Relaxed structures: P2/c InTaO4(010) on P21 Te2O5(001)

1 cell of InTaO4(010) on 1 of Te2O5(001), with [100] along [010]; the film is strained by +4.2% and −3.4% in the plane and +0.3% along its normal. The learned potential PET-MAD placed the film on the substrate, for up to three pairs of terminations. DFT then relaxed up to 6 Å on each side of the interface, with the rest of the substrate held and the rest of the film rigid, and the same atoms of each slab alone.

The interface (8 In, 62 O, 8 Ta and 12 Te atoms), relaxed in r2SCAN+rVV10:
90
Lattice="4.6808 0 0 0 5.3706 0 0 0 60.48" pbc="T T F"
O 1.762 0.84 7.182
Te 0.272 1.297 8.067
O 0.951 2.681 9.295
O 0.422 5.297 9.449
O 2.999 1.237 10.267
O 3.069 3.908 10.304
Te 1.829 2.623 10.979
Te 4.152 5.284 11.127
O 0.676 1.296 11.823
O 0.733 3.983 11.798
O 2.795 2.541 12.639
O 3.325 5.239 12.82
Te 2.35 1.25 14
O 3.993 1.565 14.836
O 1.652 2.97 14.934
Te 0.009 3.286 15.77
O 0.985 4.667 16.95
O 0.438 2.013 17.132
O 3.064 3.296 17.933
O 3.051 0.617 17.971
Te 1.836 4.66 18.602
Te 4.176 1.944 18.795
O 0.71 0.617 19.426
O 0.724 3.308 19.464
O 2.779 4.591 20.265
O 3.325 1.937 20.447
Te 2.35 3.318 21.627
O 3.993 3.634 22.463
O 1.652 5.039 22.561
Te 0.009 5.354 23.397
O 0.956 1.363 24.604
O 0.404 4.067 24.759
O 3.043 0.023 25.607
O 2.947 2.746 25.636
Te 1.774 1.357 26.286
Te 4.144 4.019 26.428
O 0.609 2.664 27.085
O 0.691 5.339 27.119
O 2.71 1.377 27.923
O 3.321 4.015 28.163
Te 2.716 0.038 29.353
O 4.292 0.873 29.824
O 3.295 4.425 31.44
O 1.121 2.582 31.546
In 4.597 0.856 31.891
Ta 2.215 3.486 32.702
O 3.276 1.843 33.126
O 1.194 5.171 33.107
O 1.218 2.496 34.333
O 3.261 4.525 34.312
Ta 2.239 0.817 34.701
In 4.568 3.507 35.629
O 1.026 0.01 35.9
O 3.442 1.629 35.906
O 1.019 2.7 37.327
O 3.441 4.314 37.329
In 4.571 0.822 37.592
Ta 2.229 3.508 38.539
O 3.244 1.822 38.901
O 1.215 5.195 38.903
O 1.213 2.507 40.118
O 3.244 4.507 40.12
Ta 2.229 0.823 40.482
In 4.569 3.508 41.43
O 1.019 0.014 41.693
O 3.441 1.63 41.694
O 1.019 2.7 43.124
O 3.441 4.314 43.126
In 4.571 0.822 43.389
Ta 2.229 3.508 44.336
O 3.244 1.822 44.698
O 1.215 5.195 44.7
O 1.213 2.507 45.915
O 3.244 4.507 45.917
Ta 2.229 0.823 46.279
In 4.569 3.508 47.227
O 1.019 0.014 47.49
O 3.441 1.63 47.491
O 1.018 2.698 48.901
O 3.443 4.316 48.904
In 4.571 0.823 49.198
Ta 2.23 3.506 50.089
O 3.247 1.842 50.489
O 1.215 5.178 50.491
O 1.193 2.453 51.668
O 3.263 4.562 51.67
Ta 2.224 0.82 52.152
In 4.568 3.504 52.813
O 3.354 1.836 53.268
O 1.095 5.175 53.27

The strained slab of P2/c InTaO4(010) alone (8 In, 32 O and 8 Ta atoms), relaxed in r2SCAN+rVV10:
48
Lattice="4.6808 0 0 0 5.3706 0 0 0 35.84" pbc="T T F"
O 1.073 2.503 7.051
O 3.328 4.525 7.052
In 4.54 0.828 7.493
Ta 2.2 3.513 8.172
O 3.241 1.883 8.658
O 1.161 5.146 8.658
O 1.185 2.5 9.832
O 3.218 4.53 9.832
Ta 2.201 0.829 10.229
In 4.541 3.515 11.133
O 0.991 0.02 11.423
O 3.411 1.638 11.422
O 0.99 2.708 12.838
O 3.412 4.321 12.84
In 4.542 0.829 13.103
Ta 2.2 3.515 14.05
O 3.215 1.829 14.412
O 1.187 5.202 14.413
O 1.184 2.514 15.629
O 3.215 4.515 15.63
Ta 2.2 0.831 15.993
In 4.54 3.515 16.941
O 0.99 0.021 17.204
O 3.412 1.637 17.205
O 0.99 2.708 18.635
O 3.412 4.321 18.637
In 4.542 0.829 18.9
Ta 2.2 3.515 19.846
O 3.215 1.829 20.209
O 1.187 5.202 20.21
O 1.184 2.514 21.426
O 3.215 4.515 21.427
Ta 2.2 0.831 21.79
In 4.54 3.515 22.738
O 0.99 0.021 23.001
O 3.412 1.637 23.002
O 0.989 2.705 24.412
O 3.414 4.324 24.415
In 4.542 0.83 24.709
Ta 2.201 3.514 25.599
O 3.218 1.849 25.999
O 1.186 5.186 26.001
O 1.165 2.461 27.179
O 3.234 4.569 27.181
Ta 2.195 0.827 27.663
In 4.539 3.511 28.323
O 3.326 1.844 28.779
O 1.067 5.182 28.78
